Relaxed structures from a DFT study of the (33-64)[1-100] symmetric tilt grain boundary in hcp Ru

They can include metastable forms and reference structures, such as a clean host or a free molecule. Learned potentials proposed many of the starting structures, and made any amorphous part.

One form of the boundary (Ru110), relaxed in r2SCAN:
110
Lattice="4.6836 0 0 0 13.8837 0 0 0 23.3102" pbc="T T T"
Ru 0.924 11.679 0.276
Ru 0.08 0.254 0.435
Ru 3.272 7.204 0.547
Ru 0.898 2.725 0.734
Ru 2.501 9.722 1.081
Ru 0.13 5.207 1.246
Ru 3.276 12.184 1.521
Ru 2.411 0.765 1.61
Ru 0.93 7.746 1.838
Ru 3.231 3.247 1.986
Ru 0.158 10.268 2.386
Ru 2.474 5.743 2.536
Ru 0.055 1.268 2.791
Ru 0.964 12.72 2.792
Ru 3.299 8.273 3.095
Ru 0.903 3.739 3.207
Ru 2.496 10.781 3.674
Ru 0.107 6.228 3.791
Ru 2.361 1.74 3.972
Ru 3.306 13.25 4.043
Ru 0.985 8.791 4.408
Ru 3.281 4.205 4.475
Ru 2.417 6.747 5.038
Ru 0.014 2.179 5.052
Ru 0.089 11.372 5.065
Ru 1.036 4.634 5.64
Ru 3.444 9.158 5.643
Ru 1.438 13.811 6.137
Ru 2.299 2.439 6.282
Ru 4.597 6.806 6.398
Ru 2.282 11.305 6.468
Ru 3.764 4.32 7.088
Ru 1.423 8.755 7.122
Ru 3.785 13.207 7.312
Ru 4.632 1.842 7.44
Ru 2.194 6.248 7.659
Ru 4.566 10.741 7.754
Ru 1.365 3.814 8.252
Ru 3.718 8.265 8.371
Ru 2.273 1.221 8.466
Ru 1.435 12.695 8.649
Ru 4.541 5.795 8.975
Ru 2.211 10.252 9.102
Ru 3.759 3.255 9.454
Ru 4.601 0.757 9.708
Ru 1.432 7.735 9.651
Ru 3.792 12.177 9.882
Ru 2.196 5.218 10.227
Ru 4.553 9.714 10.369
Ru 1.419 2.729 10.663
Ru 2.253 0.262 10.903
Ru 3.752 7.204 10.944
Ru 1.444 11.674 11.174
Ru 4.537 4.688 11.486
Ru 2.213 9.191 11.641
Ru 3.759 2.204 11.931
Ru 4.603 13.63 12.09
Ru 1.412 6.68 12.202
Ru 3.786 11.158 12.389
Ru 2.183 4.161 12.736
Ru 4.554 8.677 12.901
Ru 1.408 1.7 13.176
Ru 2.272 13.119 13.265
Ru 3.754 6.138 13.493
Ru 1.453 10.636 13.641
Ru 4.525 3.616 14.041
Ru 2.21 8.141 14.191
Ru 3.719 1.163 14.447
Ru 4.629 12.616 14.446
Ru 1.384 5.611 14.75
Ru 3.78 10.144 14.862
Ru 2.188 3.103 15.329
Ru 4.577 7.656 15.446
Ru 2.323 12.144 15.627
Ru 1.378 0.633 15.698
Ru 3.698 5.093 16.063
Ru 1.402 9.679 16.13
Ru 4.595 2.512 16.72
Ru 2.267 7.136 16.693
Ru 4.669 11.704 16.707
Ru 1.24 4.725 17.298
Ru 3.647 9.25 17.295
Ru 3.246 0.073 17.792
Ru 2.385 11.445 17.937
Ru 2.402 2.579 18.123
Ru 0.087 7.077 18.053
Ru 0.919 9.563 18.743
Ru 3.26 5.128 18.778
Ru 0.898 0.676 18.967
Ru 0.051 12.042 19.095
Ru 2.489 7.635 19.314
Ru 0.118 3.143 19.409
Ru 3.318 10.069 19.907
Ru 0.966 5.619 20.026
Ru 2.41 12.662 20.121
Ru 3.249 1.188 20.304
Ru 0.143 8.089 20.63
Ru 2.472 3.632 20.757
Ru 0.925 10.629 21.109
Ru 3.252 6.149 21.306
Ru 0.082 13.127 21.363
Ru 0.892 1.707 21.537
Ru 2.488 8.666 21.882
Ru 0.131 4.17 22.024
Ru 3.265 11.155 22.318
Ru 0.931 6.68 22.599
Ru 2.431 13.622 22.558
Ru 3.24 2.21 22.829
Ru 0.147 9.196 23.141
Ru 2.47 4.693 23.296

One form of the boundary (Ru122), relaxed in r2SCAN:
122
Lattice="4.6836 0 0 0 13.8837 0 0 0 25.8104" pbc="T T T"
Ru 2.115 12.468 0.245
Ru 1.26 1.037 0.359
Ru 4.446 8.041 0.561
Ru 2.077 3.54 0.742
Ru 3.679 10.559 1.086
Ru 1.31 6.054 1.282
Ru 3.591 1.553 1.54
Ru 4.481 12.998 1.503
Ru 2.157 8.577 1.832
Ru 4.434 4.038 1.949
Ru 1.333 11.072 2.418
Ru 3.63 6.523 2.526
Ru 1.202 2.031 2.703
Ru 2.138 13.539 2.758
Ru 4.477 9.086 3.07
Ru 2.116 4.51 3.21
Ru 3.536 2.489 3.802
Ru 1.243 7.069 3.782
Ru 3.63 11.65 3.762
Ru 4.584 4.909 4.39
Ru 2.419 9.43 4.512
Ru 0.248 0.16 4.877
Ru 1.128 2.669 5.023
Ru 3.402 7.029 5.155
Ru 1.078 11.542 5.238
Ru 2.587 4.551 5.81
Ru 0.204 9.005 5.801
Ru 2.594 13.455 6.086
Ru 3.451 2.062 6.172
Ru 1.025 6.504 6.382
Ru 3.391 10.994 6.516
Ru 0.187 4.057 6.964
Ru 2.554 8.525 7.098
Ru 1.088 1.469 7.223
Ru 0.249 12.941 7.407
Ru 3.363 6.042 7.697
Ru 1.019 10.492 7.825
Ru 2.584 3.494 8.175
Ru 0.252 7.986 8.377
Ru 3.409 0.987 8.466
Ru 2.602 12.416 8.647
Ru 1.019 5.464 8.937
Ru 3.361 9.957 9.127
Ru 0.241 2.962 9.376
Ru 1.06 0.486 9.659
Ru 2.575 7.445 9.679
Ru 0.262 11.906 9.939
Ru 3.365 4.927 10.194
Ru 1.033 9.427 10.392
Ru 2.58 2.433 10.614
Ru 0.234 6.919 10.92
Ru 3.4 13.86 10.88
Ru 2.595 11.394 11.183
Ru 1.014 4.395 11.429
Ru 3.376 8.911 11.645
Ru 0.247 1.926 11.874
Ru 1.067 13.356 12.068
Ru 2.579 6.373 12.188
Ru 0.261 10.879 12.401
Ru 3.344 3.867 12.708
Ru 1.027 8.374 12.901
Ru 2.569 1.416 13.15
Ru 3.423 12.846 13.264
Ru 0.238 5.843 13.466
Ru 2.606 10.343 13.647
Ru 1.004 3.325 13.992
Ru 3.374 7.83 14.187
Ru 0.203 0.886 14.408
Ru 1.093 12.331 14.445
Ru 2.527 5.307 14.737
Ru 0.25 9.845 14.855
Ru 3.351 2.812 15.323
Ru 1.054 7.361 15.431
Ru 3.482 11.853 15.608
Ru 2.545 0.345 15.663
Ru 0.207 4.798 15.975
Ru 2.567 9.374 16.115
Ru 1.053 2.233 16.668
Ru 3.441 6.814 16.688
Ru 1.148 11.395 16.707
Ru 0.1 8.975 17.296
Ru 2.264 4.453 17.417
Ru 4.436 13.724 17.782
Ru 3.556 11.215 17.928
Ru 3.605 2.342 18.143
Ru 1.282 6.855 18.061
Ru 4.48 4.879 18.706
Ru 2.097 9.332 18.716
Ru 2.09 0.429 18.991
Ru 1.233 11.821 19.077
Ru 3.659 7.38 19.287
Ru 1.293 2.89 19.421
Ru 4.497 9.827 19.87
Ru 2.129 5.359 20.003
Ru 3.596 12.414 20.128
Ru 4.435 0.943 20.313
Ru 1.321 7.842 20.602
Ru 3.665 3.391 20.731
Ru 2.1 10.39 21.08
Ru 4.432 5.897 21.283
Ru 1.275 12.897 21.371
Ru 2.081 1.467 21.552
Ru 3.665 8.419 21.842
Ru 1.322 3.927 22.033
Ru 4.442 10.922 22.281
Ru 2.109 6.439 22.584
Ru 3.623 13.398 22.564
Ru 4.422 1.977 22.844
Ru 1.319 8.956 23.099
Ru 3.651 4.457 23.297
Ru 2.104 11.45 23.519
Ru 1.284 0.024 23.785
Ru 4.449 6.964 23.825
Ru 2.088 2.489 24.088
Ru 3.669 9.488 24.334
Ru 1.308 4.972 24.55
Ru 4.436 11.958 24.779
Ru 3.617 0.527 24.973
Ru 2.105 7.51 25.093
Ru 4.422 3.005 25.306
Ru 1.339 10.016 25.613
Ru 3.656 5.509 25.806

One form of the boundary (Ru122), relaxed in r2SCAN:
122
Lattice="4.6836 0 0 0 13.8837 0 0 0 25.81" pbc="T T T"
Ru 3.655 5.513 0.068
Ru 2.114 12.472 0.317
Ru 1.259 1.041 0.43
Ru 4.445 8.046 0.634
Ru 2.076 3.544 0.814
Ru 3.677 10.563 1.157
Ru 1.309 6.058 1.355
Ru 3.589 1.557 1.611
Ru 4.48 13.002 1.577
Ru 2.157 8.58 1.903
Ru 4.433 4.042 2.021
Ru 1.332 11.075 2.49
Ru 3.629 6.526 2.598
Ru 1.2 2.035 2.774
Ru 2.138 13.542 2.831
Ru 4.473 9.09 3.14
Ru 2.115 4.512 3.283
Ru 3.623 11.655 3.841
Ru 3.535 2.491 3.873
Ru 1.239 7.074 3.857
Ru 4.584 4.909 4.463
Ru 2.427 9.43 4.59
Ru 0.249 0.159 4.95
Ru 1.127 2.668 5.094
Ru 3.403 7.026 5.228
Ru 1.081 11.54 5.306
Ru 2.588 4.548 5.883
Ru 0.205 9.001 5.87
Ru 3.451 2.059 6.243
Ru 2.596 13.451 6.158
Ru 1.025 6.5 6.454
Ru 3.392 10.99 6.59
Ru 0.187 4.053 7.037
Ru 2.557 8.521 7.171
Ru 1.088 1.465 7.294
Ru 0.251 12.936 7.478
Ru 3.364 6.037 7.769
Ru 1.02 10.488 7.897
Ru 2.584 3.49 8.247
Ru 0.253 7.981 8.45
Ru 3.41 0.982 8.536
Ru 2.604 12.412 8.72
Ru 1.02 5.46 9.009
Ru 3.363 9.952 9.2
Ru 0.242 2.957 9.448
Ru 1.061 0.482 9.73
Ru 2.576 7.44 9.751
Ru 0.263 11.902 10.01
Ru 3.366 4.922 10.266
Ru 1.034 9.422 10.464
Ru 2.581 2.428 10.686
Ru 0.235 6.915 10.992
Ru 3.401 13.856 10.951
Ru 2.597 11.39 11.255
Ru 1.015 4.391 11.502
Ru 3.377 8.907 11.717
Ru 0.248 1.921 11.946
Ru 1.068 13.352 12.139
Ru 2.58 6.369 12.261
Ru 0.263 10.874 12.472
Ru 3.345 3.862 12.78
Ru 1.029 8.37 12.973
Ru 2.57 1.411 13.222
Ru 3.425 12.842 13.335
Ru 0.239 5.838 13.539
Ru 2.608 10.339 13.719
Ru 1.007 3.321 14.062
Ru 3.375 7.826 14.26
Ru 0.204 0.882 14.482
Ru 1.095 12.327 14.516
Ru 2.527 5.304 14.808
Ru 0.251 9.842 14.926
Ru 3.351 2.809 15.395
Ru 1.054 7.358 15.503
Ru 2.545 0.342 15.736
Ru 3.484 11.849 15.679
Ru 0.21 4.794 16.045
Ru 2.568 9.371 16.188
Ru 1.06 2.228 16.746
Ru 3.444 6.81 16.762
Ru 1.149 11.393 16.778
Ru 0.1 8.974 17.368
Ru 2.256 4.454 17.495
Ru 4.434 13.725 17.855
Ru 3.556 11.216 17.999
Ru 1.281 6.858 18.133
Ru 3.603 2.344 18.211
Ru 4.479 4.882 18.775
Ru 2.096 9.336 18.788
Ru 2.087 0.432 19.063
Ru 1.233 11.824 19.148
Ru 3.659 7.383 19.359
Ru 1.292 2.894 19.495
Ru 4.497 9.831 19.942
Ru 2.127 5.363 20.076
Ru 3.596 12.418 20.199
Ru 4.433 0.948 20.383
Ru 1.32 7.846 20.674
Ru 3.664 3.396 20.802
Ru 2.099 10.394 21.152
Ru 4.431 5.902 21.355
Ru 1.274 12.901 21.441
Ru 2.08 1.472 21.625
Ru 3.664 8.424 21.914
Ru 1.321 3.931 22.105
Ru 4.441 10.927 22.353
Ru 3.622 13.402 22.635
Ru 2.107 6.444 22.656
Ru 4.42 1.982 22.915
Ru 1.318 8.961 23.171
Ru 3.649 4.462 23.369
Ru 2.103 11.455 23.591
Ru 1.282 0.028 23.856
Ru 4.448 6.969 23.897
Ru 2.087 2.494 24.16
Ru 3.668 9.493 24.407
Ru 1.306 4.977 24.622
Ru 4.435 11.963 24.851
Ru 3.616 0.532 25.044
Ru 2.103 7.515 25.166
Ru 4.421 3.009 25.377
Ru 1.338 10.021 25.685

One form of the boundary (Ru222), relaxed in r2SCAN:
222
Lattice="9.3673 0 0 0 13.8837 0 0 0 23.552" pbc="T T T"
Ru 2.497 4.666 0.003
Ru 0.942 11.63 0.246
Ru 5.622 11.632 0.24
Ru 0.119 0.232 0.462
Ru 4.803 0.23 0.469
Ru 3.281 7.182 0.53
Ru 7.962 7.182 0.529
Ru 0.93 2.721 0.79
Ru 5.595 2.718 0.79
Ru 7.189 9.667 1.049
Ru 2.512 9.672 1.056
Ru 0.154 5.214 1.264
Ru 4.828 5.21 1.259
Ru 7.954 12.134 1.401
Ru 3.289 12.14 1.458
Ru 7.135 0.734 1.646
Ru 2.462 0.722 1.666
Ru 0.933 7.717 1.834
Ru 5.614 7.708 1.825
Ru 3.261 3.241 2.036
Ru 7.949 3.268 2.005
Ru 0.158 10.232 2.36
Ru 4.856 10.216 2.36
Ru 2.492 5.739 2.545
Ru 7.182 5.748 2.552
Ru 0.959 12.69 2.711
Ru 5.648 12.682 2.727
Ru 0.109 1.295 2.814
Ru 4.788 1.267 2.872
Ru 3.291 8.256 3.106
Ru 7.982 8.266 3.106
Ru 5.604 3.765 3.244
Ru 0.939 3.745 3.254
Ru 2.472 10.739 3.631
Ru 7.181 10.754 3.644
Ru 0.121 6.252 3.824
Ru 4.796 6.255 3.811
Ru 8.043 13.237 3.792
Ru 7.099 1.829 3.949
Ru 3.27 13.199 3.917
Ru 2.387 1.717 4.043
Ru 5.674 8.748 4.415
Ru 0.973 8.777 4.437
Ru 3.283 4.239 4.507
Ru 7.986 4.241 4.522
Ru 4.788 11.217 4.895
Ru 0.193 11.332 4.976
Ru 0.051 2.208 5.123
Ru 4.721 2.27 5.132
Ru 2.438 6.74 5.066
Ru 7.148 6.757 5.073
Ru 1.041 4.649 5.705
Ru 5.717 4.705 5.682
Ru 3.413 9.157 5.682
Ru 8.099 9.243 5.689
Ru 5.091 13.547 5.783
Ru 7.405 0.138 5.92
Ru 1.431 13.808 6.301
Ru 2.312 2.433 6.353
Ru 6.961 2.536 6.376
Ru 4.584 6.854 6.463
Ru 9.281 6.862 6.452
Ru 2.247 11.336 6.621
Ru 6.837 11.377 6.644
Ru 3.767 4.344 7.136
Ru 8.437 4.39 7.146
Ru 1.415 8.797 7.198
Ru 6.078 8.813 7.187
Ru 9.261 1.841 7.518
Ru 4.632 1.869 7.533
Ru 2.193 6.297 7.726
Ru 6.864 6.31 7.726
Ru 3.692 13.294 7.695
Ru 8.56 13.206 7.771
Ru 9.226 10.739 7.855
Ru 4.546 10.79 7.89
Ru 1.351 3.838 8.302
Ru 6.039 3.86 8.33
Ru 3.705 8.31 8.46
Ru 8.387 8.311 8.462
Ru 2.212 1.323 8.629
Ru 6.932 1.365 8.647
Ru 1.42 12.707 8.821
Ru 6.085 12.749 8.838
Ru 4.524 5.833 9.044
Ru 9.214 5.832 9.058
Ru 2.187 10.274 9.233
Ru 6.872 10.291 9.212
Ru 3.742 3.308 9.532
Ru 8.435 3.32 9.535
Ru 1.42 7.767 9.741
Ru 6.102 7.775 9.739
Ru 4.557 0.789 9.854
Ru 9.254 0.788 9.861
Ru 3.77 12.197 10.099
Ru 8.444 12.186 10.119
Ru 2.179 5.276 10.297
Ru 6.868 5.279 10.306
Ru 4.527 9.731 10.491
Ru 9.212 9.721 10.506
Ru 1.411 2.772 10.737
Ru 6.093 2.772 10.745
Ru 2.227 0.289 11.042
Ru 3.746 7.241 11.04
Ru 8.424 7.248 11.048
Ru 6.903 0.303 11.065
Ru 1.416 11.681 11.336
Ru 6.099 11.696 11.314
Ru 4.529 4.727 11.564
Ru 9.209 4.732 11.574
Ru 2.198 9.209 11.772
Ru 6.87 9.218 11.779
Ru 3.745 2.252 12.016
Ru 8.425 2.254 12.022
Ru 4.564 13.654 12.245
Ru 9.249 13.651 12.238
Ru 1.405 6.702 12.305
Ru 6.087 6.702 12.306
Ru 3.772 11.166 12.566
Ru 8.437 11.162 12.566
Ru 2.179 4.216 12.825
Ru 6.856 4.212 12.832
Ru 4.539 8.673 13.035
Ru 9.214 8.669 13.04
Ru 1.413 1.75 13.177
Ru 6.079 1.744 13.234
Ru 2.232 13.149 13.422
Ru 6.905 13.162 13.442
Ru 3.753 6.176 13.601
Ru 8.434 6.167 13.61
Ru 1.418 10.616 13.781
Ru 6.106 10.643 13.812
Ru 4.511 3.668 14.136
Ru 9.209 3.652 14.136
Ru 2.185 8.136 14.328
Ru 6.875 8.144 14.321
Ru 3.719 1.202 14.503
Ru 8.408 1.193 14.487
Ru 4.579 12.617 14.648
Ru 9.258 12.589 14.59
Ru 1.385 5.618 14.882
Ru 6.077 5.627 14.882
Ru 3.763 10.119 15.02
Ru 8.429 10.139 15.03
Ru 2.186 3.13 15.42
Ru 6.895 3.145 15.407
Ru 1.325 0.647 15.568
Ru 4.571 7.629 15.587
Ru 9.246 7.632 15.6
Ru 6.097 0.685 15.693
Ru 2.268 12.054 15.725
Ru 6.981 12.167 15.819
Ru 3.693 5.136 16.191
Ru 8.395 5.107 16.213
Ru 1.381 9.643 16.298
Ru 6.084 9.645 16.283
Ru 4.579 2.667 16.671
Ru 9.174 2.551 16.752
Ru 2.219 7.126 16.849
Ru 6.93 7.143 16.842
Ru 4.646 11.613 16.908
Ru 9.317 11.676 16.899
Ru 1.268 4.641 17.465
Ru 5.954 4.726 17.458
Ru 3.651 9.179 17.458
Ru 8.326 9.234 17.481
Ru 4.276 0.337 17.559
Ru 1.962 13.745 17.696
Ru 7.937 0.076 18.077
Ru 7.055 11.45 18.129
Ru 0.086 7.022 18.228
Ru 4.783 7.029 18.239
Ru 2.406 11.348 18.152
Ru 2.531 2.506 18.42
Ru 7.12 2.548 18.397
Ru 0.931 9.494 18.922
Ru 5.601 9.54 18.912
Ru 3.289 5.071 18.963
Ru 7.952 5.087 18.974
Ru 0.106 12.043 19.294
Ru 4.735 12.015 19.309
Ru 5.675 0.59 19.471
Ru 0.807 0.678 19.547
Ru 2.503 7.574 19.502
Ru 7.174 7.587 19.502
Ru 0.142 3.145 19.631
Ru 4.821 3.093 19.666
Ru 3.328 10.024 20.106
Ru 8.016 10.046 20.078
Ru 0.98 5.573 20.238
Ru 5.662 5.573 20.236
Ru 2.435 12.518 20.423
Ru 7.155 12.561 20.405
Ru 3.282 1.134 20.614
Ru 7.947 1.176 20.597
Ru 0.153 8.052 20.834
Ru 4.844 8.05 20.82
Ru 2.495 3.593 20.988
Ru 7.181 3.609 21.008
Ru 0.932 10.563 21.311
Ru 5.625 10.575 21.308
Ru 3.265 6.108 21.515
Ru 7.948 6.116 21.517
Ru 0.114 13.095 21.637
Ru 4.81 13.095 21.63
Ru 0.923 1.697 21.895
Ru 5.598 1.686 21.875
Ru 2.499 8.605 22.082
Ru 7.189 8.608 22.073
Ru 0.156 4.163 22.282
Ru 4.84 4.152 22.267
Ru 3.274 11.111 22.521
Ru 7.956 11.112 22.513
Ru 0.943 6.636 22.824
Ru 5.621 6.642 22.816
Ru 2.464 13.581 22.841
Ru 7.141 13.595 22.818
Ru 3.268 2.187 23.09
Ru 7.951 2.202 23.112
Ru 0.159 9.152 23.35
Ru 4.838 9.157 23.34
Ru 7.169 4.674 23.548

One form of the boundary (Ru120), relaxed in r2SCAN:
120
Lattice="4.6836 0 0 0 13.8837 0 0 0 25.4657" pbc="T T T"
Ru 3.76 5.265 0.011
Ru 2.17 12.248 0.228
Ru 1.389 0.806 0.435
Ru 4.525 7.814 0.518
Ru 2.215 3.273 0.771
Ru 3.751 10.315 1.067
Ru 1.414 5.804 1.249
Ru 4.524 12.807 1.548
Ru 3.739 1.358 1.777
Ru 2.19 8.357 1.763
Ru 4.551 3.858 2.042
Ru 1.383 10.847 2.324
Ru 3.7 6.343 2.481
Ru 1.422 1.833 2.796
Ru 2.187 13.292 2.771
Ru 4.539 8.848 3.089
Ru 2.269 4.297 3.157
Ru 1.395 6.856 3.659
Ru 3.676 11.383 3.669
Ru 4.447 0.063 4.146
Ru 2.245 9.354 4.319
Ru 4.654 4.912 4.37
Ru 0.961 2.632 4.873
Ru 1.246 11.769 4.885
Ru 3.413 7.169 5.082
Ru 2.435 4.74 5.626
Ru 3.347 2.225 5.749
Ru 0.108 9.287 5.717
Ru 2.473 13.736 6.019
Ru 0.961 6.717 6.287
Ru 3.244 11.222 6.434
Ru 0.094 4.194 6.821
Ru 2.456 8.729 6.985
Ru 0.963 1.739 7.162
Ru 0.134 13.167 7.193
Ru 3.293 6.223 7.541
Ru 0.954 10.736 7.722
Ru 2.48 3.721 7.991
Ru 3.321 1.226 8.25
Ru 0.151 8.225 8.229
Ru 2.488 12.679 8.542
Ru 0.935 5.695 8.77
Ru 3.265 10.195 8.982
Ru 0.147 3.162 9.23
Ru 2.489 7.691 9.509
Ru 0.95 0.701 9.552
Ru 0.158 12.141 9.806
Ru 3.277 5.141 10.023
Ru 0.924 9.676 10.249
Ru 2.495 2.65 10.442
Ru 3.29 0.192 10.737
Ru 0.145 7.136 10.76
Ru 2.482 11.636 11.064
Ru 0.943 4.618 11.256
Ru 3.28 9.139 11.492
Ru 0.156 2.13 11.692
Ru 2.484 6.633 11.993
Ru 0.953 13.577 12.055
Ru 0.141 11.108 12.298
Ru 3.278 4.091 12.487
Ru 0.923 8.619 12.744
Ru 2.514 1.635 12.961
Ru 3.295 13.078 13.168
Ru 0.159 6.069 13.25
Ru 2.469 10.61 13.504
Ru 0.933 3.569 13.799
Ru 3.27 8.079 13.981
Ru 0.159 1.077 14.28
Ru 2.494 5.527 14.496
Ru 0.945 12.526 14.51
Ru 0.133 10.026 14.774
Ru 3.301 3.037 15.057
Ru 0.983 7.541 15.214
Ru 2.497 0.592 15.504
Ru 3.262 12.051 15.528
Ru 0.144 5.036 15.822
Ru 2.415 9.587 15.89
Ru 1.008 2.501 16.402
Ru 3.289 7.027 16.392
Ru 0.237 13.821 16.879
Ru 2.439 4.53 17.052
Ru 0.03 8.972 17.103
Ru 3.438 2.114 17.618
Ru 3.723 11.252 17.606
Ru 1.271 6.714 17.815
Ru 4.575 4.596 18.45
Ru 2.249 9.144 18.358
Ru 1.336 11.659 18.482
Ru 2.211 0.147 18.752
Ru 3.723 7.166 19.02
Ru 1.439 2.661 19.167
Ru 4.589 9.69 19.554
Ru 2.228 5.154 19.717
Ru 4.549 0.716 19.926
Ru 3.72 12.145 19.895
Ru 1.391 7.661 20.274
Ru 3.73 3.148 20.455
Ru 2.204 10.162 20.724
Ru 4.533 5.659 20.962
Ru 1.363 12.657 20.983
Ru 2.196 1.205 21.275
Ru 3.748 8.189 21.503
Ru 1.419 3.689 21.715
Ru 4.536 10.722 21.963
Ru 2.195 6.192 22.242
Ru 3.734 13.182 22.285
Ru 4.526 1.743 22.539
Ru 1.407 8.743 22.756
Ru 3.759 4.207 22.982
Ru 2.188 11.234 23.175
Ru 4.539 6.747 23.493
Ru 1.393 13.692 23.47
Ru 2.201 2.248 23.797
Ru 3.741 9.266 23.989
Ru 1.404 4.744 24.225
Ru 4.528 11.754 24.425
Ru 2.199 7.251 24.726
Ru 3.731 0.307 24.788
Ru 4.543 2.776 25.03
Ru 1.405 9.793 25.22

The cleaved cell (Ru110, net moment 1.3 μB), relaxed in r2SCAN:
110
Lattice="4.6836 0 0 0 13.8837 0 0 0 36.3102" pbc="T T F"
Ru 1.444 4.849 6.719
Ru 2.187 2.39 7.117
Ru 3.747 9.22 7.089
Ru 4.551 6.784 7.472
Ru 1.424 13.804 7.477
Ru 3.777 4.349 7.806
Ru 2.206 11.32 7.802
Ru 4.524 1.882 8.18
Ru 1.457 8.804 8.183
Ru 3.771 13.279 8.543
Ru 2.217 6.284 8.609
Ru 4.558 10.76 8.91
Ru 1.409 3.795 9.068
Ru 3.744 8.262 9.445
Ru 2.218 1.323 9.451
Ru 1.398 12.735 9.82
Ru 4.527 5.761 9.894
Ru 2.191 10.241 10.208
Ru 3.765 3.282 10.322
Ru 4.536 0.818 10.657
Ru 1.42 7.711 10.688
Ru 3.761 12.205 11.013
Ru 2.193 5.214 11.158
Ru 4.545 9.707 11.453
Ru 1.407 2.748 11.585
Ru 2.205 0.297 11.916
Ru 3.757 7.187 11.953
Ru 1.416 11.685 12.264
Ru 4.526 4.692 12.421
Ru 2.205 9.171 12.691
Ru 3.756 2.24 12.862
Ru 4.561 13.673 13.106
Ru 1.411 6.657 13.186
Ru 3.761 11.164 13.457
Ru 2.172 4.17 13.694
Ru 4.54 8.647 13.937
Ru 1.399 1.721 14.139
Ru 2.236 13.155 14.311
Ru 3.753 6.126 14.485
Ru 1.428 10.626 14.687
Ru 4.511 3.625 15.016
Ru 2.195 8.108 15.204
Ru 3.725 1.182 15.395
Ru 4.596 12.622 15.486
Ru 1.379 5.591 15.749
Ru 3.753 10.123 15.897
Ru 2.185 3.103 16.304
Ru 4.563 7.622 16.463
Ru 1.401 0.639 16.675
Ru 2.298 12.135 16.652
Ru 3.694 5.08 17.058
Ru 1.387 9.647 17.14
Ru 4.543 2.514 17.673
Ru 2.249 7.103 17.694
Ru 4.654 11.669 17.735
Ru 1.238 4.69 18.307
Ru 3.609 9.216 18.323
Ru 3.246 0.074 18.847
Ru 2.378 11.447 18.961
Ru 0.081 7.036 19.061
Ru 2.427 2.564 19.189
Ru 0.92 9.542 19.726
Ru 3.26 5.09 19.795
Ru 0.903 0.659 20.044
Ru 0.057 12.044 20.112
Ru 2.474 7.592 20.31
Ru 0.12 3.121 20.449
Ru 3.319 10.039 20.886
Ru 0.96 5.576 21.043
Ru 2.423 12.656 21.156
Ru 3.256 1.185 21.377
Ru 0.136 8.044 21.603
Ru 2.484 3.615 21.809
Ru 0.924 10.609 22.084
Ru 3.247 6.108 22.318
Ru 0.108 13.145 22.393
Ru 0.901 1.709 22.632
Ru 2.478 8.622 22.848
Ru 0.143 4.155 23.094
Ru 3.26 11.147 23.276
Ru 0.923 6.639 23.596
Ru 2.455 13.648 23.609
Ru 3.249 2.218 23.94
Ru 0.133 9.152 24.074
Ru 2.484 4.678 24.364
Ru 0.917 11.68 24.506
Ru 0.121 0.275 24.833
Ru 3.267 7.176 24.848
Ru 0.913 2.736 25.193
Ru 2.481 9.687 25.309
Ru 0.143 5.199 25.624
Ru 3.247 12.207 25.731
Ru 2.454 0.792 26.059
Ru 0.916 7.713 26.105
Ru 3.256 3.253 26.457
Ru 0.119 10.23 26.533
Ru 2.473 5.731 26.878
Ru 0.926 12.726 26.995
Ru 0.136 1.324 27.322
Ru 3.278 8.243 27.388
Ru 0.931 3.789 27.743
Ru 2.507 10.777 27.794
Ru 0.17 6.301 28.141
Ru 3.245 13.272 28.151
Ru 2.484 1.866 28.483
Ru 0.925 8.776 28.509
Ru 3.294 4.283 28.878
Ru 0.149 11.243 28.872
Ru 2.486 6.724 29.226
Ru 0.079 2.301 29.591
